Relaxed surfaces of PRh2 (Fm-3m)

Miller indices refer to the conventional cell with roughly a = 5.5 Å. A slab's termination, or an adsorbate's site, needn't be the most stable one. Unless it was free, the lattice is the bulk crystal's, which may come from another functional.

A (111) slab (5 P and 10 Rh atoms), relaxed in r2SCAN:
15
Lattice="3.8939 0 0 -1.947 3.3722 0 0 0 28.6471" pbc="T T F"
Rh 1.947 1.124 7.235
P 0 0 7.964
Rh 0 2.248 8.769
Rh 0 0 10.345
P 0 2.248 11.142
Rh 1.947 1.124 11.931
Rh 0 2.248 13.522
P 1.947 1.124 14.324
Rh 0 0 15.125
Rh 1.947 1.124 16.716
P 0 0 17.505
Rh 0 2.248 18.302
Rh 0 0 19.878
P 0 2.248 20.683
Rh 1.947 1.124 21.412

A (110) slab (8 P and 16 Rh atoms), relaxed in r2SCAN:
24
Lattice="3.8939 0 0 0 5.5068 0 0 0 27.9687" pbc="T T F"
P 0 0 7.23
Rh 1.947 1.37 7.227
Rh 1.947 4.137 7.227
Rh 0 1.378 9.136
P 1.947 2.753 9.101
Rh 0 4.129 9.136
P 0 0 11.07
Rh 1.947 1.377 11.061
Rh 1.947 4.13 11.061
Rh 0 1.376 13.01
P 1.947 2.753 13.012
Rh 0 4.13 13.01
P 0 0 14.957
Rh 1.947 1.377 14.958
Rh 1.947 4.13 14.958
Rh 0 1.376 16.907
P 1.947 2.753 16.899
Rh 0 4.131 16.907
Rh 1.947 1.375 18.833
Rh 1.947 4.132 18.833
P 0 0 18.868
Rh 0 1.383 20.742
P 1.947 2.753 20.738
Rh 0 4.123 20.742

A (331) slab (10 P and 20 Rh atoms), relaxed in r2SCAN:
30
Lattice="3.8939 0 0 1.947 8.4866 0 0 0 26.3418" pbc="T T F"
Rh 1.947 1.385 7.259
P 3.894 0.065 7.566
Rh 3.894 7.198 7.845
Rh 3.894 4.462 8.444
P 1.947 3.14 8.761
Rh 3.894 1.813 9.108
Rh 1.947 7.597 9.712
P 3.894 6.25 9.971
Rh 1.947 4.919 10.321
Rh 1.947 2.247 10.977
P 3.894 0.895 11.287
Rh 3.894 8.043 11.586
Rh 3.894 5.367 12.213
P 1.947 4.026 12.543
Rh 3.894 2.686 12.862
Rh 1.947 8.481 13.48
P 3.894 7.141 13.799
Rh 1.947 5.799 14.129
Rh 1.947 3.124 14.755
P 3.894 1.785 15.055
Rh 1.947 0.433 15.365
Rh 3.894 6.248 16.02
P 1.947 4.917 16.37
Rh 3.894 3.569 16.63
Rh 3.894 0.867 17.234
P 3.894 8.027 17.58
Rh 1.947 6.704 17.898
Rh 1.947 3.968 18.497
P 3.894 2.615 18.776
Rh 1.947 1.295 19.083

A (100) slab (12 P and 24 Rh atoms), relaxed in r2SCAN:
36
Lattice="5.5068 0 0 0 5.5068 0 0 0 30.8604" pbc="T T F"
P 0 0 7.524
Rh 1.399 1.399 8.593
Rh 4.108 1.399 8.593
Rh 1.399 4.108 8.593
Rh 4.108 4.108 8.593
P 2.753 0 9.91
P 0 2.753 9.91
Rh 1.375 1.375 11.313
Rh 4.132 1.375 11.313
Rh 1.375 4.132 11.313
Rh 4.132 4.132 11.313
P 0 0 12.679
P 2.753 2.753 12.679
Rh 1.377 1.377 14.057
Rh 4.13 1.377 14.057
Rh 1.377 4.13 14.057
Rh 4.13 4.13 14.057
P 2.753 0 15.43
P 0 2.753 15.43
Rh 1.376 1.376 16.803
Rh 4.13 1.376 16.803
Rh 1.376 4.13 16.803
Rh 4.13 4.13 16.803
P 0 0 18.181
P 2.753 2.753 18.182
Rh 1.379 1.379 19.548
Rh 4.128 1.379 19.548
Rh 1.379 4.128 19.548
Rh 4.128 4.128 19.548
P 2.753 0 20.95
P 0 2.753 20.95
Rh 1.355 1.355 22.267
Rh 4.152 1.355 22.267
Rh 1.355 4.152 22.267
Rh 4.152 4.152 22.267
P 2.753 2.753 23.336
